Relaxed surfaces of Ti3SiN (Cmcm)

Miller indices refer to the conventional cell with roughly a = 3.1 Å, b = 10.4 Å, c = 8.1 Å. A slab's termination, or an adsorbate's site, needn't be the most stable one. Unless it was free, the lattice is the bulk crystal's, which may come from another functional.

A (001) slab (2 N, 2 Si and 6 Ti atoms), relaxed in RPBE with the first 5 atoms held:
10
Lattice="3.1576 0 0 1.5788 5.2366 0 0 0 21.178" pbc="T T F"
Ti 1.579 1.328 6.217
N 3.158 0.01 6.371
Ti 3.158 3.908 6.879
Ti 3.158 0.526 8.518
Si 1.579 2.579 8.518
Ti 3.158 3.875 10.159
N 1.579 5.228 10.535
Ti 1.579 1.369 10.953
Ti 1.579 4.686 12.477
Si 3.158 2.632 12.657

A (001) slab with CO added as an adsorbate (1 C, 4 N, 1 O, 4 Si and 12 Ti atoms), relaxed in RPBE with the first 10 atoms held:
22
Lattice="1.5788 5.2366 0 -6.3152 0 0 0 0 21.178" pbc="T T F"
Si -3.158 2.625 6.028
Si 0 2.625 6.028
Ti -4.736 4.68 6.195
Ti -1.579 4.68 6.195
Ti -4.736 1.358 7.742
Ti -1.579 1.358 7.742
N -3.158 0 8.13
N 0 0 8.13
Ti -3.158 3.879 8.518
Ti 0 3.879 8.518
Ti -0.009 0.525 10.12
Ti -3.149 0.543 10.159
Si -4.737 2.592 10.179
Si -1.577 2.592 10.173
Ti -3.128 4 11.729
Ti -0.008 3.884 11.877
N -4.706 5.233 12.165
N -3.19 0.119 12.27
Ti -1.515 1.333 12.571
Ti -4.856 1.374 12.609
C -0.035 2.747 13.437
O -0.015 1.685 14.196

A (001) slab with CO added as an adsorbate (1 C, 4 N, 1 O, 4 Si and 12 Ti atoms), relaxed in RPBE with the first 10 atoms held:
22
Lattice="1.5788 5.2366 0 -6.3152 0 0 0 0 21.178" pbc="T T F"
Ti -4.736 1.328 6.217
Ti -1.579 1.328 6.217
N -3.158 0.01 6.371
N 0 0.01 6.371
Ti -3.158 3.908 6.879
Ti 0 3.908 6.879
Ti -3.158 0.526 8.518
Ti 0 0.526 8.518
Si -4.736 2.579 8.518
Si -1.579 2.579 8.518
Ti -3.154 3.846 10.211
Ti -0.003 3.83 10.208
N -4.739 5.211 10.568
N -1.573 5.224 10.569
Ti -1.572 1.365 10.836
Ti -4.736 1.36 10.917
Si 0.012 2.572 12.606
Ti -4.857 4.788 12.592
Ti -1.466 4.911 12.582
Si -3.158 2.634 12.652
C -1.584 1.392 12.999
O -1.556 0.346 13.928
